Relaxed point defects in Zn4CuLiAl2O8 (Pm)

Each is one defect in a periodic cell, named by the atoms that it adds and removes. Nearby atoms may have rearranged, and its site needn't be the most stable one. Unless it was free, the lattice is the bulk crystal's, which may come from another functional.

One Al vacancy (Al7Cu4Li4O32Zn16, charge -3), loosely relaxed in r2SCAN:
63
Lattice="5.4184 -6.4457 5.0949 5.4184 6.4457 5.0949 -5.4248 -6.4457 5.1394" pbc="T T T"
O 1.747 -1.768 1.936
O 1.869 1.404 1.904
Li 0.904 -0.027 2.504
O 1.066 -3.225 4.288
O 3.624 -5.085 4.472
O -1.74 -5.048 4.507
O 3.626 -1.366 4.473
O 0.767 -0.041 4.495
O 3.691 1.406 4.47
Cu -1.268 -3.226 4.938
Cu 4.181 3.221 4.874
Zn 1.778 1.573 4.968
Al -0.873 -6.447 5.124
Zn 1.805 -4.83 5.116
Zn 1.807 -1.62 5.117
Al 4.542 -0.013 5.085
Zn -3.697 -4.771 5.181
Cu 5.126 -3.223 5.241
O 4.484 -6.477 6.848
O 4.484 0.031 6.847
O -0.864 -6.484 6.875
O 4.341 -3.223 6.902
O 1.799 -8.081 7.041
O 7.287 -1.406 6.999
O 1.8 1.634 7.042
O 7.166 1.767 7.03
O 1.713 -4.725 7.08
O -0.716 -3.224 7.135
O 1.713 -1.721 7.081
O 4.683 3.222 7.127
Zn 3.629 -8.073 7.622
Li 0.923 -6.462 7.648
Zn -1.789 -4.818 7.578
Zn 3.687 -4.833 7.587
Al 0.966 -3.223 7.644
Zn 3.686 -1.613 7.587
Li 0.922 0.015 7.649
Li 6.321 0.025 7.598
Zn 3.63 1.626 7.623
Al 6.371 3.222 7.627
Zn -1.78 -8.043 7.667
O 1.136 -9.67 9.129
O 1.055 -3.224 9.406
O 3.68 -7.848 9.602
O 0.758 -6.441 9.609
O 3.635 -5.085 9.577
O 3.635 -1.366 9.578
O 9.11 -1.411 9.564
O 0.758 -0.008 9.609
O 6.184 0.037 9.589
Cu 4.225 -3.225 9.959
Zn 7.197 -1.576 10.061
Al 4.547 -6.449 10.219
Zn 1.757 -4.865 10.21
Zn 1.757 -1.583 10.211
Al 9.96 0.01 10.18
Zn 1.722 -8.122 10.275
O 6.27 -3.223 10.291
O 4.554 -6.409 11.97
O 4.581 -3.223 12.313
Al 6.366 -3.224 12.311
Zn 3.629 -8.076 12.672
Zn 3.638 -4.85 12.762

One interstitial O atom (Al8Cu4Li4O33Zn16, charge -2), loosely relaxed in r2SCAN:
65
Lattice="5.4184 -6.4457 5.0949 5.4184 6.4457 5.0949 -5.4248 -6.4457 5.1394" pbc="T T T"
O 1.728 -1.759 1.813
O 1.813 1.764 1.915
Li 0.965 -0.024 2.483
O 1.228 -3.229 4.068
O -1.922 -5.007 4.329
O 3.646 -4.966 4.447
O 3.697 -1.523 4.403
O 0.775 -0.069 4.475
O 3.569 1.256 4.471
Zn 1.812 -1.669 5.005
Al 4.501 -0.095 5.038
Zn 1.75 1.559 5.033
Al 4.472 -6.374 5.103
Zn -3.693 -4.873 5.081
Zn 1.714 -4.796 5.124
Cu -1.045 -2.915 5.146
Cu 4.641 3.253 5.071
Al -0.889 -6.168 5.171
Cu 4.427 -3.271 5.2
O -0.205 -4.187 6.159
O 4.44 -0.098 6.805
O -0.985 -6.527 6.914
O 4.562 -6.424 6.871
O 1.697 -1.853 6.939
O 7.152 1.677 6.924
O 1.713 -8.247 7.049
O 7.197 -1.742 7.021
O 1.695 1.698 7.006
O 4.664 3.188 6.996
O 1.943 -4.897 7.103
O 4.72 -3.2 7.179
Zn 3.625 -8.043 7.46
Al 0.916 -3.419 7.514
Zn 3.606 1.537 7.507
Al 6.392 3.186 7.464
Zn -1.813 -8.132 7.56
Li 0.886 -6.501 7.611
Zn -1.66 -4.768 7.638
Al 6.424 -3.223 7.613
Li 0.868 -0.097 7.595
Li 6.263 -0.016 7.591
Zn 3.736 -4.824 7.737
Zn 3.541 -1.659 7.694
O -0.704 -3.102 8.293
O 1.712 -3.263 9.154
O 1.031 -9.681 9.369
O 6.498 -3.238 9.362
O 3.612 -7.83 9.47
O 6.133 0.069 9.548
O 0.755 -6.486 9.613
O 3.692 -1.234 9.618
O 0.687 -0.014 9.583
O 3.793 -5.04 9.694
O 8.863 -1.231 9.693
Zn 1.814 -4.896 10.1
Cu 4.281 -3.059 10.101
Zn 1.758 -1.599 10.081
Zn 1.752 -8.081 10.189
Al 4.563 -6.513 10.211
Zn 7.014 -1.546 10.177
O 4.454 -6.521 11.973
O 4.645 -3.306 12.227
Zn 3.593 -4.888 12.716
Al 6.333 -3.279 12.709
Zn 3.625 -8.055 12.877

One interstitial Li atom (Al8Cu4Li5O32Zn16, charge +1), loosely relaxed in r2SCAN:
65
Lattice="5.4184 -6.4457 5.0949 5.4184 6.4457 5.0949 -5.4248 -6.4457 5.1394" pbc="T T T"
O 1.722 1.71 1.888
O 1.767 -1.77 1.972
Li 0.874 -0.016 2.481
Al 0.969 -3.242 2.578
Li 3.29 3.21 4.026
O 0.975 -3.238 4.329
O 3.64 1.431 4.434
O -1.794 -5.069 4.529
O 3.664 -5.077 4.48
O 3.66 -1.395 4.478
O 0.758 -0.04 4.467
Cu -1.293 -3.237 4.914
Cu 4.169 -3.234 4.863
Zn -3.725 -4.851 5.063
Zn 1.766 -4.855 5.064
Zn 1.765 -1.624 5.069
Al 4.516 0.036 5.067
Zn 1.73 1.51 5.1
Cu 5.149 3.175 5.397
O -0.92 -6.523 6.843
O 4.448 -6.483 6.831
O 4.448 0 6.834
O 1.743 -8.202 7.045
O 1.703 -4.715 7.028
O 1.704 -1.766 7.032
O 7.143 -1.746 6.985
O 1.743 1.722 7.047
O 4.669 -3.242 7.121
O 7.189 1.73 7.069
O 4.648 3.2 7.199
O -0.864 -3.24 7.329
Zn -1.818 -4.97 7.521
Zn 3.613 -4.839 7.545
Zn 3.615 -1.646 7.548
Zn -1.757 -8.116 7.641
Zn 3.606 -8.05 7.63
Li 0.894 -6.45 7.63
Al 0.889 -3.241 7.593
Al 6.369 -3.241 7.566
Li 0.894 -0.031 7.636
Li 6.295 -0.018 7.582
Zn 3.604 1.561 7.637
O 1.151 -3.246 9.342
O 6.75 -3.24 9.295
O 0.97 -9.686 9.352
O 3.666 -5.06 9.541
O 9.047 -1.454 9.519
O 3.661 -1.417 9.543
O 3.624 -7.854 9.618
O 0.753 -6.435 9.62
O 0.751 -0.048 9.621
O 6.172 0.008 9.564
Cu 4.17 -3.236 10.031
Zn 1.694 -8.076 10.16
Al 4.535 -6.45 10.172
Zn 1.818 -4.906 10.229
Zn 1.808 -1.585 10.226
Zn 7.146 -1.542 10.191
Al 9.931 -0.069 10.159
Al 4.532 -0.028 10.177
O 4.503 -6.399 11.933
O 4.68 -3.24 12.132
Zn 3.606 -7.952 12.61
Zn 3.665 -4.809 12.736
Al 6.354 -3.239 12.685

One interstitial Cu atom (Al8Cu5Li4O32Zn16, charge +1), loosely relaxed in r2SCAN:
65
Lattice="5.4184 -6.4457 5.0949 5.4184 6.4457 5.0949 -5.4248 -6.4457 5.1394" pbc="T T T"
O 1.796 -1.751 1.952
O 1.773 1.716 1.96
Li 0.936 -0.058 2.55
O 1.272 -3.25 4.232
O -1.868 -5.117 4.444
Cu -1.961 -3.249 4.445
O 3.726 -5.086 4.464
O 3.73 -1.417 4.467
O 0.785 -0.082 4.541
O 3.627 1.375 4.516
Cu 4.2 3.194 4.938
Cu 4.308 -3.254 4.985
Al -0.876 -6.42 5.124
Al 4.557 0 5.092
Zn 1.714 1.577 5.081
Zn -3.781 -4.933 5.158
Zn 1.904 -4.923 5.152
Zn 1.907 -1.575 5.151
Cu -0.012 -3.246 5.545
O 4.531 -6.462 6.853
O -0.923 -6.427 6.885
O 4.529 -0.035 6.854
O 1.741 -8.21 7.048
O 1.739 1.714 7.048
O 7.213 1.701 7.045
O 1.831 -4.725 7.14
O 4.719 -3.248 7.078
O 1.832 -1.771 7.14
O 7.19 -1.765 7.058
O 4.714 3.197 7.158
O -0.674 -3.248 7.286
Zn 3.645 -8.064 7.499
Zn 3.642 1.567 7.498
Zn -1.733 -8.081 7.622
Li 0.922 -6.453 7.641
Zn 3.734 -4.852 7.649
Al 6.393 -3.249 7.62
Li 0.924 -0.038 7.641
Li 6.353 0.006 7.646
Al 6.429 3.198 7.573
Zn -1.781 -4.866 7.677
Zn 3.735 -1.646 7.653
Al 1.064 -3.247 7.781
O 1.078 -9.692 9.391
O 6.438 -3.248 9.374
O 3.55 -7.828 9.54
O 1.055 -3.249 9.52
O 0.769 -6.411 9.616
O 3.72 -5.086 9.624
O 3.719 -1.412 9.628
O 9.048 -1.431 9.612
O 0.768 -0.084 9.616
O 6.203 0.03 9.636
Cu 4.218 -3.25 10.031
Al 4.543 -6.522 10.217
Zn 1.837 -4.879 10.229
Zn 1.834 -1.618 10.23
Zn 7.134 -1.628 10.176
Al 9.975 -0.053 10.187
Zn 1.638 -8.007 10.255
O 4.494 -6.515 11.978
O 4.679 -3.249 12.225
Zn 3.683 -4.863 12.714
Al 6.365 -3.247 12.715
Zn 3.639 -8.076 12.772

One interstitial Zn atom (Al8Cu4Li4O32Zn17, charge +2), loosely relaxed in r2SCAN:
65
Lattice="5.4184 -6.4457 5.0949 5.4184 6.4457 5.0949 -5.4248 -6.4457 5.1394" pbc="T T T"
O 1.695 1.72 1.852
O 1.779 -1.764 1.987
Li 0.873 -0.018 2.475
Al 1.014 -3.226 2.667
Zn 3.531 3.214 4.149
O 0.962 -3.227 4.403
O 0.744 -0.062 4.44
O 3.549 1.322 4.359
O -1.813 -5.054 4.527
O 3.67 -5.05 4.479
O 3.672 -1.41 4.482
Cu -1.325 -3.229 4.858
Cu 4.163 -3.231 4.863
Zn -3.759 -4.833 5.027
Zn 1.783 -4.848 5.095
Zn 1.782 -1.604 5.092
Al 4.519 0.019 5.062
Zn 1.651 1.482 5.108
Cu 5.359 3.237 5.535
O -0.899 -6.526 6.816
O 4.448 -6.477 6.825
O 4.447 0.028 6.822
O 1.75 -8.188 7.032
O 1.701 -1.746 7.049
O 7.114 -1.723 6.952
O 1.751 1.741 7.03
O 1.702 -4.701 7.05
O 4.671 -3.224 7.148
O 7.196 1.759 7.082
O 4.684 3.224 7.235
Zn -1.86 -4.993 7.392
O -0.876 -3.223 7.425
Zn 3.621 -4.824 7.537
Al 6.376 -3.225 7.545
Zn 3.62 -1.625 7.534
Zn -1.738 -8.105 7.643
Zn 3.604 -8.026 7.633
Li 0.895 -6.425 7.635
Al 0.908 -3.224 7.614
Li 0.896 -0.023 7.634
Li 6.289 0.014 7.568
Zn 3.606 1.58 7.628
O 0.955 -9.671 9.327
O 6.859 -3.227 9.27
O 1.184 -3.224 9.368
O 3.681 -5.047 9.527
O 3.689 -1.41 9.525
O 8.976 -1.336 9.462
O 6.167 0.054 9.534
O 3.604 -7.849 9.627
O 0.749 -6.4 9.615
O 0.752 -0.053 9.615
Cu 4.174 -3.229 10.042
Zn 1.66 -8.063 10.126
Al 4.531 -6.446 10.154
Zn 1.859 -4.918 10.238
Zn 1.869 -1.53 10.237
Zn 7.072 -1.491 10.204
Al 4.536 -0.008 10.151
Al 9.942 -0.025 10.16
O 4.519 -6.37 11.914
O 4.686 -3.224 12.104
Zn 3.558 -7.898 12.5
Zn 3.679 -4.789 12.736
Al 6.354 -3.224 12.665

One interstitial Al atom (Al9Cu4Li4O32Zn16, charge +3), loosely relaxed in r2SCAN:
65
Lattice="5.4184 -6.4457 5.0949 5.4184 6.4457 5.0949 -5.4248 -6.4457 5.1394" pbc="T T T"
O 1.69 1.71 1.831
O 1.767 -1.77 1.992
Li 0.854 -0.026 2.463
Al 1.01 -3.228 2.69
Al 3.553 3.214 4.052
O 0.941 -3.228 4.424
O 0.764 -0.034 4.431
O 3.631 1.468 4.406
O 3.656 -5.083 4.479
O 3.656 -1.374 4.481
O -1.8 -5.061 4.552
Cu -1.359 -3.231 4.794
Cu 4.139 -3.229 4.845
Zn -3.778 -4.842 4.997
Zn 1.772 -4.848 5.104
Zn 1.77 -1.604 5.101
Al 4.517 0.053 5.06
Zn 1.678 1.476 5.126
Cu 5.349 3.248 5.568
O -0.883 -6.546 6.808
O 4.427 -6.478 6.82
O 4.427 0.027 6.819
O 7.109 -1.713 6.931
O 1.75 -8.196 7.033
O 1.752 1.748 7.031
O 1.665 -4.693 7.059
O 1.665 -1.755 7.056
O 7.186 1.762 7.089
O 4.683 -3.226 7.195
Zn -1.882 -5.038 7.29
O 4.673 3.226 7.261
Zn 3.601 -4.821 7.525
Al 6.396 -3.225 7.517
Zn 3.6 -1.63 7.521
Zn -1.75 -8.113 7.647
Zn 3.599 -8.017 7.648
Li 0.895 -6.426 7.641
O -0.955 -3.226 7.617
Li 0.898 -0.023 7.639
Li 6.271 0.02 7.556
Zn 3.603 1.573 7.637
Al 0.892 -3.224 7.654
O 7.136 -3.227 9.189
O 0.929 -9.669 9.331
O 1.166 -3.223 9.403
O 3.675 -5.041 9.518
O 9.057 -1.479 9.502
O 3.686 -1.421 9.516
O 6.19 0.024 9.526
O 0.744 -6.389 9.611
O 0.748 -0.063 9.611
O 3.618 -7.845 9.654
Zn 1.643 -8.051 10.097
Al 4.547 -6.423 10.143
Cu 4.152 -3.233 10.055
Al 4.553 -0.034 10.136
Zn 1.859 -4.923 10.249
Zn 1.873 -1.523 10.245
Zn 7.101 -1.486 10.222
Al 9.94 -0.058 10.157
O 4.536 -6.35 11.909
O 4.678 -3.223 12.093
Zn 3.532 -7.844 12.417
Zn 3.67 -4.779 12.741
Al 6.341 -3.224 12.668

O in place of one Li atom (Al8Cu4Li3O33Zn16, charge -1), loosely relaxed in r2SCAN:
64
Lattice="5.4184 -6.4457 5.0949 5.4184 6.4457 5.0949 -5.4248 -6.4457 5.1394" pbc="T T T"
O 1.044 -1.397 1.875
O 1.858 1.919 1.913
O 1.039 -3.179 4.227
O 3.602 -5.012 4.391
O 3.71 -1.418 4.548
O 3.692 1.393 4.493
O -1.767 -5.042 4.555
O 0.804 0.04 4.74
Cu -1.198 -3.197 4.931
Cu 4.198 3.245 4.925
Zn 1.78 -1.582 5.047
Zn 1.753 -4.785 5.069
Cu 4.377 -3.319 5.062
Al 4.563 0.007 5.136
Zn 1.79 1.648 5.068
Al -0.877 -6.435 5.152
Zn -3.686 -4.838 5.162
O 4.239 -6.409 6.756
O -3.07 -8.696 6.93
O -0.862 -6.411 6.915
O 4.494 -0.016 6.891
O 1.755 -4.653 7.046
O 7.149 -1.669 7.047
O 7.068 1.68 7.032
O 1.767 -8.192 7.082
O -0.734 -3.197 7.105
O 4.694 -3.187 7.129
O 1.763 -1.73 7.063
O 1.796 1.739 7.069
O 4.614 3.143 7.094
Li 0.859 0.043 7.533
Zn 3.716 -8.065 7.579
Li 0.989 -6.406 7.633
Zn -1.763 -4.811 7.648
Zn 3.666 -4.802 7.61
Al 0.945 -3.194 7.625
Al 6.389 -3.166 7.629
Zn 3.635 -1.612 7.632
Al 6.328 3.246 7.554
Li 6.309 0.005 7.651
Zn 3.645 1.571 7.667
Zn -1.453 -8.041 7.772
O 1.054 -9.641 9.408
O 1.023 -3.196 9.388
O 6.451 -3.175 9.391
O 9.082 -1.389 9.525
O 0.713 0.092 9.54
O 3.676 -7.812 9.571
O 0.777 -6.437 9.632
O 3.645 -5.021 9.592
O 3.631 -1.356 9.611
O 6.191 0.015 9.646
Cu 4.232 -3.193 10.073
Zn 1.69 -1.509 10.099
Al 9.911 0.05 10.134
Zn 1.796 -8.031 10.209
Al 4.54 -6.413 10.212
Zn 1.751 -4.808 10.206
Zn 7.215 -1.579 10.213
O 4.395 -6.419 11.97
O 4.758 -3.272 12.225
Zn 3.629 -8.062 12.691
Zn 3.563 -4.78 12.661
Al 6.431 -3.246 12.743

O in place of one Li atom (Al8Cu4Li3O33Zn16, charge -3), loosely relaxed in r2SCAN:
64
Lattice="5.4184 -6.4457 5.0949 5.4184 6.4457 5.0949 -5.4248 -6.4457 5.1394" pbc="T T T"
O 1.831 -1.891 1.898
O -1.762 -5.099 4.345
O 3.648 -5.102 4.317
O 1.099 -3.29 4.274
O 3.694 -1.485 4.446
O 3.579 1.333 4.39
Zn 1.517 1.514 4.728
Zn -3.66 -4.865 5.031
Al 4.494 -0.039 5.036
Cu 4.3 3.077 5.01
Zn 1.893 -1.747 5.147
O 0.763 -0.24 5.14
Zn 1.88 -4.845 5.217
Cu -0.84 -3.483 5.19
Cu 4.409 -3.526 5.163
O 4.01 -6.544 6.633
O -3.105 -3.974 6.616
O 4.452 0.06 6.792
O -0.916 -6.437 6.856
O 1.699 1.781 6.908
O 4.709 -3.027 6.987
O 7.074 1.698 7.015
O 1.688 -8.185 7.065
O 7.037 -1.602 7.084
O 4.657 3.248 7.142
O 1.887 -4.692 7.162
O -0.572 -3.179 7.17
O 1.881 -1.778 7.157
Li 0.866 -0.042 7.211
Zn 3.546 1.648 7.479
Zn -1.784 -8.044 7.621
Li 0.976 -6.443 7.634
Zn -1.712 -4.806 7.59
Al 6.389 -3.329 7.601
Li 6.276 0.033 7.64
Al 6.355 3.197 7.61
Zn 3.593 -8.075 7.673
Zn 4.049 -4.906 7.687
Al 1.086 -3.228 7.725
Zn 3.737 -1.543 7.681
O 5.985 -5.041 8.062
O 0.99 -9.695 9.296
O 6.518 -2.985 9.385
O 1.071 -3.237 9.478
O 9.149 -1.526 9.47
O 3.598 -7.954 9.626
O 0.727 -6.497 9.593
O 3.71 -1.429 9.643
O 3.609 -5.13 9.698
O 0.775 -0.014 9.651
O 6.228 0.075 9.652
Cu 4.598 -3.385 10.034
Al 9.925 -0.067 10.075
Zn 1.729 -4.921 10.189
Zn 1.805 -1.583 10.226
Zn 7.313 -1.488 10.218
Al 4.556 0.021 10.182
Zn 1.706 -8.161 10.274
Al 4.462 -6.568 10.288
O 4.289 -6.515 12.044
O 4.612 -3.234 12.192
Zn 3.555 -4.828 12.611
Al 6.314 -3.236 12.64
Zn 3.509 -8.206 12.658

O in place of one Cu atom (Al8Cu3Li4O33Zn16, charge -1), loosely relaxed in r2SCAN:
64
Lattice="5.4184 -6.4457 5.0949 5.4184 6.4457 5.0949 -5.4248 -6.4457 5.1394" pbc="T T T"
O 1.775 -1.711 1.935
O 1.739 1.75 1.921
Li 0.917 -0.006 2.533
O 1.269 -3.181 4.235
O -2.062 -5.26 4.255
O 3.661 1.374 4.4
O 3.649 -5.088 4.495
O 3.697 -1.416 4.514
O 0.788 -0.003 4.532
Cu 4.225 -3.271 4.931
Cu 4.278 3.172 4.923
Zn 1.79 1.616 5.026
Zn -3.83 -4.825 5.114
Zn 1.724 -4.804 5.112
Zn 1.788 -1.59 5.133
Al 4.565 0.009 5.053
Al -0.858 -6.342 5.177
O -1.17 -4.476 5.267
O 4.506 0.036 6.822
O -0.904 -6.53 6.941
O 4.489 -6.442 6.871
O 1.774 -8.194 7.044
O 7.179 -1.73 7.03
O 1.743 1.756 7.007
O 7.187 1.751 7.031
O 1.771 -4.677 7.093
O 4.692 -3.193 7.093
O 1.808 -1.716 7.111
O 4.72 3.263 7.133
O -0.696 -3.153 7.353
Zn 3.66 1.692 7.443
Zn -1.722 -4.784 7.465
Zn 3.674 -4.808 7.61
Al 6.382 -3.207 7.596
Zn 3.705 -1.571 7.646
Li 0.902 0.005 7.629
Li 6.334 0.025 7.61
Al 6.415 3.247 7.62
Zn -1.769 -8.102 7.673
Zn 3.664 -8.066 7.681
Li 0.926 -6.452 7.655
Al 0.994 -3.189 7.698
O 6.465 -3.215 9.35
O 1.043 -9.642 9.364
O 1.123 -3.206 9.456
O 3.622 -7.776 9.581
O 0.801 -6.435 9.633
O 3.715 -5.009 9.604
O 3.735 -1.36 9.635
O 9.051 -1.431 9.591
O 0.728 -0.039 9.627
O 6.196 0.021 9.606
Cu 4.218 -3.184 10.02
Zn 1.823 -8.057 10.19
Al 4.542 -6.452 10.209
Zn 1.813 -4.851 10.207
Zn 1.837 -1.572 10.212
Zn 7.165 -1.597 10.173
Al 9.928 -0.046 10.205
O 4.486 -6.427 11.978
O 4.679 -3.243 12.221
Zn 3.651 -8.049 12.707
Al 6.372 -3.214 12.7
Zn 3.645 -4.825 12.752

O in place of one Cu atom (Al8Cu3Li4O33Zn16, charge -3), loosely relaxed in r2SCAN:
64
Lattice="5.4184 -6.4457 5.0949 5.4184 6.4457 5.0949 -5.4248 -6.4457 5.1394" pbc="T T T"
O 1.699 -1.751 1.799
O 1.783 1.786 1.899
Li 0.968 -0.014 2.475
O 1.279 -3.22 4.046
O -1.984 -5.034 4.305
O 3.635 -4.976 4.424
O 3.688 -1.534 4.439
O 3.563 1.263 4.431
O 0.771 -0.041 4.476
Zn 1.784 -1.658 4.999
Al 4.49 -0.083 5.019
Zn 1.76 1.591 5.021
Cu 4.621 3.28 5.01
Al 4.463 -6.371 5.111
Zn -3.717 -4.857 5.062
Zn 1.692 -4.767 5.133
Cu 4.447 -3.352 5.2
Al -0.84 -5.975 5.256
O -0.21 -4.34 6.152
O 4.412 -0.062 6.786
O -1.035 -6.579 6.941
O 4.57 -6.414 6.873
O 1.661 -1.866 6.929
O 7.134 1.688 6.905
O 1.707 -8.227 7.048
O 7.188 -1.71 6.986
O 1.677 1.721 6.992
O 4.65 3.205 6.964
O 2.003 -4.851 7.111
O 4.722 -3.13 7.167
Zn 3.632 -8.042 7.544
Al 0.839 -3.445 7.461
Zn 3.597 1.574 7.522
Al 6.365 3.195 7.461
Zn -1.853 -8.157 7.593
Li 0.858 -6.456 7.592
Zn -1.674 -4.752 7.589
Al 6.427 -3.184 7.596
Li 0.848 -0.085 7.583
Li 6.226 0 7.58
Zn 3.788 -4.791 7.721
Zn 3.513 -1.605 7.699
O -0.795 -3.044 8.186
O 1.54 -3.263 9.172
O 6.517 -3.207 9.341
O 1.008 -9.652 9.362
O 3.597 -7.753 9.47
O 6.124 0.091 9.528
O 0.743 -6.475 9.601
O 3.7 -1.189 9.619
O 0.665 -0.012 9.567
O 3.818 -4.959 9.701
O 8.842 -1.217 9.709
Zn 1.818 -8.065 10.142
Zn 1.813 -4.896 10.077
Cu 4.207 -3.01 10.051
Zn 1.785 -1.578 10.065
Al 4.543 -6.484 10.185
Zn 6.982 -1.514 10.189
O 4.446 -6.496 11.951
O 4.631 -3.301 12.227
Zn 3.572 -4.872 12.698
Al 6.319 -3.254 12.702
Zn 3.572 -7.967 12.892

O in place of one Zn atom (Al8Cu4Li4O33Zn15, charge -2), loosely relaxed in r2SCAN:
64
Lattice="5.4184 -6.4457 5.0949 5.4184 6.4457 5.0949 -5.4248 -6.4457 5.1394" pbc="T T T"
O 1.384 1.559 1.702
O 1.775 -1.747 1.917
Li 0.869 -0.114 2.522
O 2.453 1.96 2.76
O -1.723 -5.11 4.287
O 1.222 -3.209 4.258
O 3.687 -1.341 4.443
O 3.708 -4.994 4.494
O 0.76 -0.021 4.511
Cu 4.096 3.288 4.743
Zn -3.556 -4.889 4.926
Zn 1.817 1.623 4.914
O 3.77 1.492 5.044
Zn 1.809 -4.842 5.087
Cu 4.514 -3.088 5.132
Zn 1.823 -1.586 5.098
Al 4.612 -0.012 5.137
Cu -1.083 -3.74 5.39
O -0.784 -6.526 6.793
O 4.459 -6.496 6.824
O -0.526 -2.911 6.919
O 4.651 -0.127 6.905
O 7.186 -1.796 7.025
O 1.714 1.734 7.006
O 7.194 1.745 7.01
O 1.787 -8.203 7.06
O 1.823 -4.667 7.054
O 4.739 -3.266 7.147
O 1.907 -1.701 7.066
O 4.729 3.244 7.185
Zn 3.689 1.591 7.311
Zn -1.746 -7.935 7.593
Li 0.877 -6.4 7.626
Zn 3.7 -4.862 7.604
Al 1.034 -3.166 7.59
Li 0.915 0 7.569
Li 6.409 -0.026 7.608
Al 6.414 3.223 7.622
Zn 3.666 -8.113 7.667
Al 6.455 -3.279 7.688
Zn 3.759 -1.653 7.659
O 1.072 -9.69 9.349
O 1.036 -3.209 9.35
O 6.274 -3.146 9.462
O 9.064 -1.349 9.507
O 3.636 -7.848 9.603
O 0.817 -6.449 9.623
O 3.664 -5.06 9.579
O 3.654 -1.398 9.606
O 0.766 -0.027 9.573
O 6.252 0.013 9.557
Cu 4.203 -3.238 10.119
Zn 1.791 -8.079 10.188
Al 4.523 -6.471 10.212
Zn 1.769 -4.812 10.174
Zn 1.773 -1.616 10.188
Zn 7.182 -1.597 10.203
Al 4.588 -0.004 10.176
Al 9.969 0.019 10.159
O 4.461 -6.398 11.97
O 4.653 -3.19 12.274
Zn 3.648 -8.089 12.66
Al 6.364 -3.23 12.678
Zn 3.656 -4.793 12.75

O in place of one Zn atom (Al8Cu4Li4O33Zn15, charge -4), loosely relaxed in r2SCAN:
64
Lattice="5.4184 -6.4457 5.0949 5.4184 6.4457 5.0949 -5.4248 -6.4457 5.1394" pbc="T T T"
O 1.755 -1.929 2.056
Li 1.294 0.032 2.429
O -1.723 -4.972 4.286
O 1.096 -3.269 4.335
O 3.691 -1.33 4.353
O 0.77 0.007 4.521
O 3.63 -4.977 4.569
O 3.672 1.482 4.556
Cu 3.955 3.314 4.708
Zn 1.763 1.677 4.907
Zn 1.816 -1.601 4.974
Al 4.563 0.071 4.985
Al 4.488 -6.42 5.116
Cu 4.647 -3.044 5.088
Al -1.017 -6.428 5.182
Zn 1.713 -4.905 5.165
Zn -3.551 -4.939 5.387
Cu -1.1 -3.712 5.505
O -2.497 -6.391 6.261
O -0.118 -7.036 6.609
O 4.528 0.025 6.743
O 4.445 -6.466 6.873
O 1.753 -1.67 6.963
O 7.122 -1.684 7.036
O 1.717 1.664 6.969
O 7.204 1.664 7.027
O 1.837 -4.631 7.12
O 4.55 -3.064 7.125
O -0.643 -3.012 7.146
O 4.744 3.163 7.105
O 1.991 -8.389 7.198
O 6.722 -4.594 7.172
Zn -1.703 -7.854 7.471
Zn 3.577 -1.447 7.548
Zn 3.624 1.629 7.451
Zn 3.787 -4.789 7.628
Li 0.857 0 7.626
Li 6.286 0.025 7.562
Zn 3.844 -8.134 7.706
Li 1.179 -6.477 7.732
Al 1.012 -3.138 7.653
Al 6.232 -3.071 7.705
Al 6.383 3.092 7.683
O 1.168 -3.108 9.4
O 3.721 -1.443 9.433
O 6.098 0.136 9.427
O 1.118 -9.778 9.453
O 6.357 -3.063 9.469
O 3.659 -7.829 9.641
O 0.836 -6.408 9.637
O 3.705 -4.999 9.605
O 8.904 -1.305 9.621
O 0.67 -0.004 9.581
Zn 1.796 -8.087 10.191
Al 4.535 -6.431 10.224
Zn 1.816 -4.746 10.185
Zn 1.865 -1.466 10.333
Cu 4.324 -3.05 10.401
Zn 6.853 -1.41 10.443
O 4.432 -6.426 11.989
O 4.72 -3.309 12.354
Zn 3.573 -8.057 12.773
Zn 3.633 -4.842 12.838
Al 6.436 -3.322 12.782

O in place of one Al atom (Al7Cu4Li4O33Zn16, charge -3), loosely relaxed in r2SCAN:
64
Lattice="5.4184 -6.4457 5.0949 5.4184 6.4457 5.0949 -5.4248 -6.4457 5.1394" pbc="T T T"
O 1.738 -1.75 1.942
Li 0.868 -0.028 2.581
O 1.075 -3.235 4.3
O 3.66 1.421 4.45
O -1.768 -5.055 4.494
O 3.622 -5.108 4.46
O 3.623 -1.334 4.451
O 0.761 -0.128 4.572
Zn 1.659 1.653 4.76
Cu -1.241 -3.237 4.931
Cu 4.18 3.212 4.911
Zn -3.711 -4.763 4.993
Al 4.521 0.015 5.085
Zn 1.845 -4.807 5.179
Cu 5.125 -3.185 5.186
Zn 1.841 -1.652 5.165
O 4.103 -3.16 6.688
O 4.506 -6.48 6.838
O 4.483 0.057 6.847
O -0.87 -6.486 6.853
O -3.42 -5.109 6.929
O 7.268 -1.394 7.003
O 1.771 1.663 7.021
O 7.162 1.785 7.014
O 1.806 -8.044 7.057
O 1.735 -4.722 7.127
O -0.698 -3.208 7.13
O 1.697 -1.69 7.127
O 4.681 3.243 7.146
Zn 3.627 -8.047 7.638
Zn -1.623 -4.835 7.618
Zn 3.89 -4.771 7.608
Zn 3.677 -1.578 7.588
Li 0.905 0.035 7.602
Li 6.326 0.059 7.599
Zn 3.595 1.654 7.57
Al 6.373 3.23 7.638
Zn -1.788 -8.048 7.667
Li 0.955 -6.44 7.656
Al 0.993 -3.214 7.661
O 6.49 -4.482 7.891
O 1.128 -9.615 9.106
O 1.041 -3.214 9.425
O 3.653 -7.861 9.62
O 0.738 -6.409 9.608
O 3.668 -5.101 9.578
O 3.645 -1.371 9.573
O 9.114 -1.424 9.569
O 0.764 -0.004 9.606
O 6.191 0.078 9.586
Cu 4.217 -3.244 9.954
Zn 7.205 -1.525 10.079
Zn 1.779 -4.855 10.193
Zn 1.762 -1.585 10.216
Al 4.554 0.005 10.193
Al 9.96 -0.001 10.174
Zn 1.713 -8.076 10.276
Al 4.544 -6.483 10.251
O 6.226 -3.133 10.349
O 4.522 -6.419 11.998
O 4.562 -3.221 12.321
Al 6.354 -3.192 12.272
Zn 3.606 -8.083 12.686
Zn 3.623 -4.848 12.764
